Relaxed structures from a DFT study of an adlayer of Cp on Ni/Si-terminated NiSi(010) (axes b < a < c)

They can include metastable forms and reference structures, such as a clean host or a free molecule. Learned potentials proposed many of the starting structures, and made any amorphous part.

A slab (C25H25Ni60Si60), relaxed in rev-vdW-DF2 with the first 48 atoms held:
170
Lattice="15.2252 0 0 -4.7476 11.3801 0 0 0 25" pbc="T T F"
Ni 6.304 1.151 6
Ni 13.917 1.151 6
Ni 0.941 2.584 6
Ni 8.554 2.584 6
Si 3.21 2.788 6
Si 10.822 2.788 6
Si -1.292 3.429 6
Si 6.32 3.429 6
Ni 2.184 4.944 6
Ni 9.797 4.944 6
Ni 4.434 6.378 6
Ni 12.046 6.378 6
Si -0.91 6.582 6
Si 6.702 6.582 6
Si 2.2 7.222 6
Si 9.813 7.222 6
Ni -1.936 8.738 6
Ni 5.677 8.738 6
Ni 0.314 10.171 6
Ni 7.926 10.171 6
Si 2.582 10.375 6
Si 10.195 10.375 6
Si -1.92 11.015 6
Si 5.693 11.015 6
Si 4.785 0.365 7.682
Si 12.397 0.365 7.682
Si 0.283 1.005 7.682
Si 7.895 1.005 7.682
Ni 2.552 1.209 7.682
Ni 10.164 1.209 7.682
Ni 4.801 2.643 7.682
Ni 12.414 2.643 7.682
Si 0.665 4.158 7.682
Si 8.277 4.158 7.682
Si 3.775 4.798 7.682
Si 11.388 4.798 7.682
Ni -1.569 5.003 7.682
Ni 6.044 5.003 7.682
Ni 0.681 6.436 7.682
Ni 8.294 6.436 7.682
Si 4.157 7.952 7.682
Si 11.77 7.952 7.682
Si -0.345 8.592 7.682
Si 7.268 8.592 7.682
Ni 1.924 8.796 7.682
Ni 9.537 8.796 7.682
Ni -3.439 10.229 7.682
Ni 4.174 10.229 7.682
Ni 13.899 1.122 9.334
Si 3.215 2.794 9.345
Si -1.267 3.422 9.328
Si 6.361 3.429 9.341
Ni 9.811 4.926 9.329
Si 6.697 6.577 9.341
Si 9.824 7.22 9.341
Si 10.166 10.348 9.346
Si 2.551 10.404 9.311
Si 5.711 10.983 9.322
Ni 6.284 1.159 9.353
Ni 0.925 2.595 9.389
Ni 8.549 2.557 9.381
Si 10.815 2.772 9.37
Ni 2.195 4.947 9.398
Ni 4.432 6.368 9.369
Ni 12.029 6.368 9.399
Si -0.906 6.615 9.355
Si 2.188 7.222 9.362
Ni -1.97 8.733 9.391
Ni 5.672 8.72 9.353
Ni 7.913 10.136 9.373
Ni 0.29 10.199 9.389
Si -1.953 11.009 9.355
Si 4.721 0.471 11.022
Si 0.223 0.961 11.042
Ni 10.159 1.101 10.993
Ni 2.509 1.245 10.981
Ni 12.476 2.625 10.979
Ni 4.851 2.691 11.022
Si 0.611 4.284 11.021
Si 3.86 4.724 11.023
Ni 6.159 4.948 11.046
Ni -1.549 5.048 10.995
Ni 8.338 6.423 10.967
Si 4.127 8.004 10.989
Si -0.32 8.621 11.021
Ni 1.921 8.844 11.022
Ni -3.52 10.231 11.04
Ni 4.137 10.247 10.978
Si 12.377 0.345 11.072
Si 7.829 0.976 11.07
Si 8.436 4.173 11.073
Si 11.396 4.744 11.081
Ni 0.682 6.538 11.098
Si 11.684 7.929 11.073
Si 7.261 8.597 11.104
Ni 9.505 8.73 11.126
Ni 0.827 2.622 12.396
Ni 4.468 6.323 12.389
Ni -1.991 8.798 12.418
Ni 8.666 2.446 12.477
Ni 2.209 4.982 12.485
Si 10.938 2.57 12.613
Si 3.067 2.837 12.621
Ni 12.038 6.33 12.613
Si 6.712 6.59 12.56
Ni 5.649 8.584 12.64
Ni 0.233 10.254 12.557
Si 10.055 10.389 12.588
Si 2.474 10.464 12.584
Si -1.955 11.047 12.6
Ni 13.85 1.189 12.7
Si -1.304 3.472 12.702
Si -0.974 6.786 12.697
Si 9.798 6.958 12.742
Si 2.406 7.294 12.71
Ni 7.747 10.215 12.725
Ni 6.213 1.26 12.77
Si 6.662 3.53 12.793
Ni 9.979 4.609 12.837
Si 5.496 10.889 12.767
C 3.241 0.462 14.301
C 3.605 1.979 14.286
C -2.124 5.773 14.344
C 7.421 6.142 14.267
C 3.057 8.334 14.308
C 3.13 9.892 14.262
C -1.726 4.297 14.443
C 7.324 4.587 14.392
C -0.173 11.097 14.434
C 5.087 2.01 14.532
C 8.907 6.566 14.477
C 4.497 7.95 14.46
C 4.599 10.361 14.485
C 10.168 10.499 14.521
C 14.768 0.606 14.611
C 8.751 4.172 14.624
C -0.782 6.518 14.572
C 5.342 9.049 14.642
C 5.603 0.719 14.703
H 0.391 1.277 14.747
C 8.774 9.994 14.745
C 13.415 0.932 14.821
C 9.614 5.26 14.752
H 4.768 6.939 14.783
H 12.693 3.691 14.888
H 8.531 8.953 14.921
C 7.91 11.077 14.893
H 5.541 2.872 15.017
H 8.995 3.175 15.001
H 6.797 6.615 15.041
H 11.006 10.011 15.033
H -0.159 10.153 14.996
H 2.536 0.215 15.113
H 3.079 2.526 15.09
H 12.328 6.077 15.069
H -0.872 7.495 15.069
H 6.314 8.969 15.13
H 2.493 10.282 15.063
H 6.535 0.525 15.229
H 13.032 1.888 15.165
C -0.422 4.301 15.191
C 0.124 5.535 15.206
H 2.474 7.993 15.185
H 6.879 11.037 15.231
H 6.709 4.322 15.272
H 10.58 5.211 15.257
H 9.036 7.279 15.306
H 4.693 11.048 15.344
H 0.057 3.398 15.576
H 1.101 5.787 15.623

A slab (C30H30Ni60Si60), relaxed in rev-vdW-DF2 with the first 48 atoms held:
180
Lattice="15.2252 0 0 -4.7476 11.3801 0 0 0 25" pbc="T T F"
Ni 6.304 1.151 6
Ni 13.917 1.151 6
Ni 0.941 2.584 6
Ni 8.554 2.584 6
Si 3.21 2.788 6
Si 10.822 2.788 6
Si -1.292 3.429 6
Si 6.32 3.429 6
Ni 2.184 4.944 6
Ni 9.797 4.944 6
Ni 4.434 6.378 6
Ni 12.046 6.378 6
Si -0.91 6.582 6
Si 6.702 6.582 6
Si 2.2 7.222 6
Si 9.813 7.222 6
Ni -1.936 8.738 6
Ni 5.677 8.738 6
Ni 0.314 10.171 6
Ni 7.926 10.171 6
Si 2.582 10.375 6
Si 10.195 10.375 6
Si -1.92 11.015 6
Si 5.693 11.015 6
Si 4.785 0.365 7.682
Si 12.397 0.365 7.682
Si 0.283 1.005 7.682
Si 7.895 1.005 7.682
Ni 2.552 1.209 7.682
Ni 10.164 1.209 7.682
Ni 4.801 2.643 7.682
Ni 12.414 2.643 7.682
Si 0.665 4.158 7.682
Si 8.277 4.158 7.682
Si 3.775 4.798 7.682
Si 11.388 4.798 7.682
Ni -1.569 5.003 7.682
Ni 6.044 5.003 7.682
Ni 0.681 6.436 7.682
Ni 8.294 6.436 7.682
Si 4.157 7.952 7.682
Si 11.77 7.952 7.682
Si -0.345 8.592 7.682
Si 7.268 8.592 7.682
Ni 1.924 8.796 7.682
Ni 9.537 8.796 7.682
Ni -3.439 10.229 7.682
Ni 4.174 10.229 7.682
Si 3.165 2.803 9.304
Si 10.773 2.781 9.325
Si -1.277 3.427 9.332
Si 6.358 3.435 9.332
Si -0.957 6.601 9.301
Si 6.664 6.594 9.305
Si 2.225 7.228 9.334
Si 9.845 7.216 9.333
Si 2.558 10.4 9.324
Si 10.164 10.385 9.313
Si -1.881 11.022 9.335
Ni 6.308 1.147 9.386
Ni 13.915 1.141 9.386
Ni 0.917 2.568 9.365
Ni 8.53 2.563 9.393
Ni 2.174 4.937 9.381
Ni 9.785 4.921 9.38
Ni 4.412 6.374 9.373
Ni 12.023 6.358 9.375
Ni -1.94 8.733 9.375
Ni 5.668 8.736 9.399
Ni 0.3 10.172 9.385
Ni 7.91 10.166 9.371
Si 5.705 11.037 9.36
Ni 4.814 2.669 10.894
Ni 12.404 2.66 10.924
Ni 8.309 6.44 10.91
Ni 0.675 6.451 10.895
Ni -3.413 10.249 10.919
Si 4.773 0.433 11.047
Si 12.37 0.419 11.018
Ni 2.574 1.211 11.025
Si 0.593 4.206 10.994
Si 3.805 4.747 11.048
Ni -1.578 5.006 11.01
Ni 6.064 5.016 11.016
Si 4.079 8.024 11.016
Si 11.749 8 11.023
Si 7.321 8.518 11.03
Ni 1.918 8.816 11.016
Ni 9.586 8.792 11.022
Ni 4.166 10.29 10.966
Si 0.319 0.944 11.06
Si 7.891 0.972 11.129
Ni 10.172 1.204 11.11
Si 8.237 4.19 11.053
Si 11.385 4.73 11.072
Si -0.338 8.524 11.065
Ni 7.946 10.147 12.408
Ni 0.869 2.604 12.461
Ni 2.103 4.877 12.524
Ni 4.354 6.407 12.465
Ni 11.975 6.379 12.475
Ni 5.621 8.716 12.492
Ni 0.223 10.174 12.473
Ni 13.876 1.106 12.582
Ni 8.478 2.605 12.559
Si 3.164 2.816 12.585
Si -1.34 3.386 12.643
Ni 9.731 4.872 12.626
Si -0.955 6.577 12.616
Si 6.648 6.639 12.609
Si 2.152 7.163 12.637
Ni -1.993 8.661 12.619
Si 10.193 10.416 12.634
Ni 6.229 1.112 12.685
Si 10.793 2.807 12.681
Si 6.252 3.392 12.661
Si 9.774 7.161 12.652
Si 2.49 10.379 12.655
Si 5.812 10.949 12.7
Si -1.937 10.969 12.667
C 4.178 2.704 14.202
C 0.095 6.284 14.205
C 7.694 6.393 14.209
C 4.81 9.47 14.213
C -3.996 10.179 14.238
C 11.895 2.615 14.255
C 5.2 3.862 14.316
H 4.796 4.889 14.292
C 0.994 5.042 14.291
C 8.547 5.119 14.338
C -3.15 8.901 14.341
C 3.326 9.794 14.327
C 12.84 1.405 14.392
C 12.954 3.735 14.397
H 0.518 4.072 14.449
C 1.17 7.374 14.386
C 8.811 7.45 14.4
C -2.875 11.232 14.425
C 5.141 1.537 14.489
H 8.03 4.171 14.503
H 12.579 4.764 14.499
H 11.558 7.954 14.491
H 12.401 0.43 14.563
H 1.555 0.888 14.601
H 0.796 8.392 14.561
H 8.486 8.489 14.553
H 2.728 8.941 14.646
C 5.472 10.81 14.59
H 4.711 0.552 14.67
H 5.111 8.638 14.878
H 11.228 2.653 15.149
H 3.465 2.788 15.057
H -0.583 6.308 15.092
H 7.004 6.461 15.084
H 10.542 10.237 15.116
H 6.438 10.674 15.094
C 2.043 5.406 15.229
C 9.582 5.462 15.3
C -2.092 9.226 15.281
C 3.266 10.937 15.28
C 9.206 0.176 15.378
C 13.838 1.834 15.36
C 13.855 3.2 15.442
C 2.117 6.768 15.351
C 9.687 6.824 15.414
C -1.974 10.587 15.406
C 6.003 2.092 15.536
C 6.002 3.456 15.483
H 2.695 4.692 15.733
H 10.187 4.73 15.839
H -1.48 8.485 15.799
H 2.338 11.22 15.765
H 14.48 1.152 15.92
H 2.856 7.314 15.938
H 9.422 1.074 15.96
H -1.259 11.113 16.037
H -0.729 3.802 16.085
H 6.571 4.128 16.123
H 10.382 7.361 16.058
H 6.582 1.521 16.256

A slab (C30H30Ni60Si60), relaxed in rev-vdW-DF2 with the first 48 atoms held:
180
Lattice="15.2252 0 0 -4.7476 11.3801 0 0 0 25" pbc="T T F"
Ni 6.304 1.151 6
Ni 13.917 1.151 6
Ni 0.941 2.584 6
Ni 8.554 2.584 6
Si 3.21 2.788 6
Si 10.822 2.788 6
Si -1.292 3.429 6
Si 6.32 3.429 6
Ni 2.184 4.944 6
Ni 9.797 4.944 6
Ni 4.434 6.378 6
Ni 12.046 6.378 6
Si -0.91 6.582 6
Si 6.702 6.582 6
Si 2.2 7.222 6
Si 9.813 7.222 6
Ni -1.936 8.738 6
Ni 5.677 8.738 6
Ni 0.314 10.171 6
Ni 7.926 10.171 6
Si 2.582 10.375 6
Si 10.195 10.375 6
Si -1.92 11.015 6
Si 5.693 11.015 6
Si 4.785 0.365 7.682
Si 12.397 0.365 7.682
Si 0.283 1.005 7.682
Si 7.895 1.005 7.682
Ni 2.552 1.209 7.682
Ni 10.164 1.209 7.682
Ni 4.801 2.643 7.682
Ni 12.414 2.643 7.682
Si 0.665 4.158 7.682
Si 8.277 4.158 7.682
Si 3.775 4.798 7.682
Si 11.388 4.798 7.682
Ni -1.569 5.003 7.682
Ni 6.044 5.003 7.682
Ni 0.681 6.436 7.682
Ni 8.294 6.436 7.682
Si 4.157 7.952 7.682
Si 11.77 7.952 7.682
Si -0.345 8.592 7.682
Si 7.268 8.592 7.682
Ni 1.924 8.796 7.682
Ni 9.537 8.796 7.682
Ni -3.439 10.229 7.682
Ni 4.174 10.229 7.682
Si 3.148 2.83 9.287
Si 6.351 3.43 9.326
Si 6.641 6.624 9.287
Si 9.844 7.223 9.326
Si 10.133 10.417 9.287
Si -1.889 11.017 9.326
Ni 6.311 1.13 9.388
Ni 13.899 1.164 9.353
Ni 0.909 2.583 9.367
Ni 8.546 2.565 9.38
Si 10.813 2.748 9.36
Si -1.29 3.444 9.374
Ni 9.804 4.923 9.388
Ni 2.167 4.957 9.353
Ni 4.401 6.376 9.367
Ni 12.039 6.359 9.38
Si -0.919 6.541 9.36
Si 2.203 7.237 9.374
Ni -1.929 8.717 9.388
Ni 5.659 8.75 9.353
Ni 0.306 10.152 9.379
Ni 7.894 10.169 9.367
Si 2.574 10.334 9.36
Si 5.695 11.03 9.374
Ni 4.787 2.694 10.87
Ni 8.28 6.488 10.87
Ni -3.453 10.281 10.87
Si 4.705 0.441 10.979
Si 12.421 0.392 11.045
Si 7.931 0.909 11.047
Ni 2.538 1.246 11.002
Ni 12.43 2.632 11.017
Si 0.688 4.186 11.045
Si 8.198 4.234 10.979
Si 11.423 4.703 11.048
Ni 6.031 5.04 11.003
Ni 0.698 6.425 11.018
Si 4.181 7.979 11.045
Si 11.69 8.028 10.979
Si -0.309 8.496 11.048
Ni 9.524 8.833 11.002
Ni 4.191 10.219 11.018
Si 0.266 1.002 11.075
Ni 10.19 1.141 11.129
Si 3.759 4.795 11.075
Ni -1.543 4.934 11.13
Si 7.251 8.588 11.075
Ni 1.95 8.728 11.129
Ni 8.415 2.593 12.411
Ni 11.908 6.387 12.412
Ni 0.175 10.18 12.412
Ni 6.208 1.122 12.507
Ni 9.7 4.916 12.507
Ni 4.401 6.39 12.55
Ni -2.032 8.71 12.507
Ni 7.894 10.184 12.55
Ni 0.908 2.597 12.55
Si 3.215 2.805 12.59
Si 10.669 2.835 12.588
Si 6.247 3.407 12.621
Si -1.064 6.628 12.588
Si 6.708 6.599 12.59
Si 9.739 7.201 12.621
Si 2.429 10.421 12.588
Si 10.2 10.392 12.589
Si -1.994 10.994 12.62
Ni 13.955 1.123 12.714
Ni 2.222 4.915 12.713
Ni 5.714 8.709 12.713
Si -1.366 3.535 13.074
Si 2.126 7.328 13.073
Si 5.618 11.121 13.073
C 4.238 2.562 14.21
C 7.73 6.357 14.21
C -4.002 10.15 14.21
C 5.141 1.321 14.307
C 11.319 2.299 14.287
C 8.633 5.115 14.306
C -0.413 6.093 14.287
C -3.099 8.909 14.306
C 3.079 9.886 14.287
C 12.922 0.504 14.441
C 11.444 0.763 14.395
C 5.32 3.654 14.397
C 1.189 4.298 14.441
C -0.288 4.557 14.396
C 8.813 7.447 14.397
C 4.682 8.091 14.441
C 3.205 8.35 14.396
C -2.921 11.241 14.397
H 4.658 0.353 14.453
H 8.15 4.147 14.452
H 11.643 7.941 14.454
H 1.469 0.887 14.558
C 12.701 2.896 14.551
H 4.963 4.68 14.558
C 0.969 6.69 14.551
H 8.456 8.474 14.559
C 4.461 10.483 14.551
C 13.625 1.709 14.687
C 1.893 5.503 14.686
C 5.386 9.296 14.686
H 1.55 3.361 14.882
H 5.043 7.154 14.882
H 8.534 10.947 14.881
H 10.581 2.672 15.017
H -1.151 6.466 15.018
H 2.341 10.259 15.018
H 3.561 2.589 15.098
H 7.054 6.383 15.098
H 10.546 10.176 15.097
H -0.66 1.754 15.242
H 2.833 5.548 15.24
H 6.325 9.342 15.241
C 6.163 1.693 15.277
C 9.655 5.486 15.277
C -2.077 9.28 15.276
H 11.031 0.429 15.365
C 6.225 3.054 15.401
H 12.715 3.598 15.399
H -0.701 4.224 15.366
C 9.718 6.847 15.401
H 0.982 7.392 15.398
H 2.792 8.016 15.365
C -2.015 10.642 15.4
H 4.475 11.185 15.398
H 6.802 0.98 15.801
H 10.294 4.773 15.8
H -1.437 8.568 15.799
H 6.914 3.612 16.034
H 10.407 7.405 16.033
H -1.327 11.201 16.033

A slab (C30H30Ni60Si60), relaxed in rev-vdW-DF2 with the first 48 atoms held:
180
Lattice="15.2252 0 0 -4.7476 11.3801 0 0 0 25" pbc="T T F"
Ni 6.304 1.151 6
Ni 13.917 1.151 6
Ni 0.941 2.584 6
Ni 8.554 2.584 6
Si 3.21 2.788 6
Si 10.822 2.788 6
Si -1.292 3.429 6
Si 6.32 3.429 6
Ni 2.184 4.944 6
Ni 9.797 4.944 6
Ni 4.434 6.378 6
Ni 12.046 6.378 6
Si -0.91 6.582 6
Si 6.702 6.582 6
Si 2.2 7.222 6
Si 9.813 7.222 6
Ni -1.936 8.738 6
Ni 5.677 8.738 6
Ni 0.314 10.171 6
Ni 7.926 10.171 6
Si 2.582 10.375 6
Si 10.195 10.375 6
Si -1.92 11.015 6
Si 5.693 11.015 6
Si 4.785 0.365 7.682
Si 12.397 0.365 7.682
Si 0.283 1.005 7.682
Si 7.895 1.005 7.682
Ni 2.552 1.209 7.682
Ni 10.164 1.209 7.682
Ni 4.801 2.643 7.682
Ni 12.414 2.643 7.682
Si 0.665 4.158 7.682
Si 8.277 4.158 7.682
Si 3.775 4.798 7.682
Si 11.388 4.798 7.682
Ni -1.569 5.003 7.682
Ni 6.044 5.003 7.682
Ni 0.681 6.436 7.682
Ni 8.294 6.436 7.682
Si 4.157 7.952 7.682
Si 11.77 7.952 7.682
Si -0.345 8.592 7.682
Si 7.268 8.592 7.682
Ni 1.924 8.796 7.682
Ni 9.537 8.796 7.682
Ni -3.439 10.229 7.682
Ni 4.174 10.229 7.682
Si 3.168 2.775 9.32
Si 6.337 3.429 9.335
Si 6.685 6.573 9.333
Si 2.213 7.19 9.326
Si 9.793 7.222 9.344
Si 2.597 10.377 9.337
Si 10.164 10.377 9.328
Si -1.939 11.011 9.346
Si 5.724 10.985 9.318
Ni 6.303 1.135 9.352
Ni 13.889 1.141 9.384
Ni 0.911 2.581 9.393
Ni 8.572 2.587 9.376
Si 10.869 2.81 9.373
Si -1.306 3.417 9.362
Ni 2.156 4.924 9.37
Ni 9.801 4.928 9.368
Ni 4.428 6.359 9.366
Ni 12.028 6.381 9.409
Si -0.897 6.576 9.355
Ni -1.946 8.721 9.365
Ni 5.672 8.715 9.397
Ni 0.307 10.168 9.384
Ni 7.909 10.175 9.399
Ni 10.224 1.218 10.949
Si 4.687 0.406 10.993
Si 7.998 0.946 10.956
Si 0.279 1 11.022
Ni 4.783 2.672 10.953
Si 8.214 4.183 11.031
Si 11.428 4.738 11.034
Si 3.79 4.785 10.993
Ni -1.549 5.018 11.019
Ni 6.033 4.993 11.05
Ni 8.285 6.451 10.985
Si 11.646 8.005 11.012
Si -0.271 8.531 10.977
Ni 1.969 8.781 10.978
Ni 9.512 8.825 11.048
Ni 4.216 10.193 11.036
Ni -3.482 10.268 10.997
Ni 2.53 1.203 11.062
Ni 12.418 2.664 11.146
Si 0.654 4.151 11.129
Ni 0.712 6.443 11.073
Si 4.15 7.896 11.089
Si 7.28 8.579 11.065
Si 12.381 0.358 11.179
Ni 6.304 1.09 12.309
Ni -1.956 8.688 12.337
Ni 8.454 2.518 12.536
Ni 9.78 4.84 12.473
Ni 11.944 6.383 12.525
Ni 0.248 10.144 12.507
Ni 13.954 1.253 12.599
Si 3.141 2.863 12.561
Si 6.313 3.339 12.641
Ni 2.215 5.043 12.555
Si -0.989 6.643 12.606
Si 6.661 6.592 12.607
Ni 5.644 8.713 12.624
Si 2.517 10.387 12.551
Si -1.897 10.922 12.635
Ni 0.898 2.496 12.708
Si -1.228 3.536 12.738
Ni 4.394 6.269 12.7
Si 9.764 7.122 12.669
Si 2.275 7.316 12.715
Si 10.122 10.471 12.659
Si 5.641 11.027 12.659
Si 10.729 2.748 12.765
Ni 7.871 10.118 12.787
C 3.936 3.444 14.2
C 9.915 0.613 14.253
C 0.076 1.171 14.297
C 8.589 1.397 14.287
C 3.492 4.91 14.259
C 7.405 7.093 14.299
C 8.844 7.67 14.305
C -4.213 11.084 14.267
H 7.672 0.817 14.405
C 5.454 3.473 14.432
C -1.181 6.018 14.386
C 2.394 9.79 14.351
C -2.688 11.135 14.428
C 10.891 1.774 14.534
C -1.188 4.493 14.513
C -2.657 6.398 14.518
C 2.437 8.267 14.489
C 6.453 8.282 14.473
C 8.634 9.148 14.52
C 0.902 10.106 14.538
H 2.487 5.081 14.704
C 7.274 9.454 14.702
H 14.327 1.35 14.796
H 11.925 1.479 14.756
C 1.207 1.89 14.917
H 5.838 2.565 14.929
H -2.901 7.413 14.855
H 3.4 7.905 14.863
H 0.628 11.121 14.853
H -0.28 4.095 14.984
C 4.58 5.579 14.992
H -2.276 10.26 14.958
C 2.261 1.025 15.122
H 3.481 2.942 15.061
C 11.924 5.269 15.148
H 7.294 6.323 15.064
H 5.548 8.164 15.08
H 9.367 9.712 15.076
H 3.037 10.258 15.121
H 5.175 11.303 15.13
C 12.781 4.204 15.224
C 5.618 4.705 15.208
H -0.565 6.473 15.169
H 9.423 7.252 15.151
H 6.917 10.338 15.232
H 10.647 10.609 15.192
C 8.809 2.414 15.307
C 1.264 7.957 15.327
C 0.362 8.982 15.275
H 1.14 2.877 15.379
C 10.144 2.591 15.521
H 10.895 5.283 15.508
H 4.478 6.528 15.514
H 3.159 1.241 15.7
H 12.568 3.238 15.67
H -0.632 8.962 15.727
H 8.011 2.957 15.815
H 1.125 7 15.83
H 6.467 4.891 15.865
H 10.574 3.297 16.225

A slab (C30H30Ni60Si60), relaxed in rev-vdW-DF2 with the first 48 atoms held:
180
Lattice="15.2252 0 0 -4.7476 11.3801 0 0 0 25" pbc="T T F"
Ni 6.304 1.151 6
Ni 13.917 1.151 6
Ni 0.941 2.584 6
Ni 8.554 2.584 6
Si 3.21 2.788 6
Si 10.822 2.788 6
Si -1.292 3.429 6
Si 6.32 3.429 6
Ni 2.184 4.944 6
Ni 9.797 4.944 6
Ni 4.434 6.378 6
Ni 12.046 6.378 6
Si -0.91 6.582 6
Si 6.702 6.582 6
Si 2.2 7.222 6
Si 9.813 7.222 6
Ni -1.936 8.738 6
Ni 5.677 8.738 6
Ni 0.314 10.171 6
Ni 7.926 10.171 6
Si 2.582 10.375 6
Si 10.195 10.375 6
Si -1.92 11.015 6
Si 5.693 11.015 6
Si 4.785 0.365 7.682
Si 12.397 0.365 7.682
Si 0.283 1.005 7.682
Si 7.895 1.005 7.682
Ni 2.552 1.209 7.682
Ni 10.164 1.209 7.682
Ni 4.801 2.643 7.682
Ni 12.414 2.643 7.682
Si 0.665 4.158 7.682
Si 8.277 4.158 7.682
Si 3.775 4.798 7.682
Si 11.388 4.798 7.682
Ni -1.569 5.003 7.682
Ni 6.044 5.003 7.682
Ni 0.681 6.436 7.682
Ni 8.294 6.436 7.682
Si 4.157 7.952 7.682
Si 11.77 7.952 7.682
Si -0.345 8.592 7.682
Si 7.268 8.592 7.682
Ni 1.924 8.796 7.682
Ni 9.537 8.796 7.682
Ni -3.439 10.229 7.682
Ni 4.174 10.229 7.682
Ni 13.902 1.147 9.335
Si 3.148 2.83 9.299
Si 10.78 2.755 9.335
Si -1.281 3.431 9.345
Si 6.336 3.434 9.337
Si 6.631 6.62 9.289
Si 9.85 7.212 9.321
Ni 5.657 8.754 9.335
Si 2.552 10.352 9.33
Si 10.142 10.394 9.294
Si -1.885 11.011 9.327
Ni 6.306 1.14 9.394
Ni 0.906 2.585 9.394
Ni 8.534 2.568 9.377
Ni 9.788 4.925 9.38
Ni 2.168 4.957 9.366
Ni 4.395 6.377 9.393
Ni 12.055 6.359 9.369
Si -0.886 6.567 9.357
Si 2.216 7.246 9.378
Ni -1.907 8.707 9.411
Ni 0.304 10.153 9.38
Ni 7.898 10.161 9.371
Si 5.71 11.052 9.377
Ni 12.393 2.609 10.947
Ni 4.769 2.693 10.894
Ni 8.267 6.478 10.872
Ni -3.43 10.239 10.879
Ni 4.182 10.241 10.913
Si 4.71 0.434 10.992
Si 12.417 0.376 11.036
Si 0.285 0.921 11.032
Si 7.953 0.961 11.05
Ni 2.548 1.219 11.015
Si 8.19 4.221 10.992
Si 11.409 4.731 11.034
Ni -1.561 4.996 11.042
Ni 6.017 5.027 11.012
Ni 0.751 6.464 11.032
Si 11.703 7.996 10.993
Ni 9.523 8.794 10.992
Si 0.675 4.242 11.062
Si 3.719 4.78 11.119
Si 4.22 8.007 11.073
Si -0.273 8.505 11.086
Si 7.226 8.563 11.057
Ni 1.988 8.765 11.133
Ni 10.207 1.153 11.188
Ni 0.876 2.569 12.437
Ni 11.938 6.38 12.448
Ni 0.229 10.19 12.441
Ni 6.215 1.151 12.498
Ni 8.451 2.618 12.472
Ni 9.695 4.924 12.512
Ni 4.384 6.384 12.536
Ni -2.003 8.653 12.53
Ni 7.879 10.143 12.502
Si 2.496 10.492 12.538
Si 3.164 2.796 12.621
Si 10.739 2.896 12.616
Si 13.841 3.302 12.579
Si 6.243 3.417 12.64
Si -1.005 6.568 12.634
Si 6.695 6.572 12.601
Si 9.745 7.19 12.625
Si 10.21 10.318 12.604
Si -1.968 10.94 12.626
Ni 13.977 0.997 12.666
Ni 2.142 4.908 12.793
Ni 5.774 8.683 12.786
Si 2.278 7.439 13.136
Si 5.911 11.346 13.154
C 4.229 2.541 14.213
C 7.729 6.356 14.217
C -3.977 10.077 14.214
C 3.272 10.117 14.212
C 5.154 1.316 14.302
C 11.626 2.585 14.281
H 0.137 3.852 14.32
C 0.662 4.801 14.257
C 8.639 5.122 14.333
C -0.136 6.098 14.276
C -3.083 8.831 14.319
H 4.682 0.341 14.45
C 13.088 3.111 14.362
C 5.291 3.652 14.408
C 8.805 7.457 14.393
C 3.289 8.592 14.42
C -2.887 11.166 14.398
C 11.659 1.046 14.497
H 8.158 4.154 14.488
H 11.65 7.868 14.474
H 8.443 8.484 14.532
C 4.682 10.645 14.492
C 13.111 0.715 14.608
H 1.514 0.814 14.565
C 13.9 1.859 14.641
H 4.914 4.672 14.567
C 4.741 8.247 14.568
C 0.943 7.091 14.688
C 5.513 9.402 14.745
H 2.565 10.567 14.928
H 5.039 7.281 14.989
H 0.626 8.079 15.04
H 8.691 11.141 15.029
H -0.314 1.888 15.053
H 3.557 2.537 15.105
H 11.012 3.06 15.061
H 13.223 3.921 15.094
C 1.789 4.97 15.122
H -0.911 6.036 15.075
H 7.049 6.391 15.102
H 10.575 10.111 15.105
C 6.16 1.703 15.287
C 9.642 5.514 15.317
C -2.067 9.199 15.297
H 6.467 9.429 15.276
H 4.677 11.346 15.344
C 6.199 3.064 15.415
C 9.697 6.876 15.42
H 2.797 8.403 15.384
C -1.989 10.559 15.409
H 11.169 0.796 15.456
H 2.392 4.165 15.54
C 1.896 6.308 15.471
H 6.803 1.003 15.822
H -1.456 8.477 15.842
H 10.269 4.816 15.873
H -1.301 11.115 16.045
H 6.873 3.631 16.056
H 10.368 7.448 16.06
H 2.653 6.693 16.152
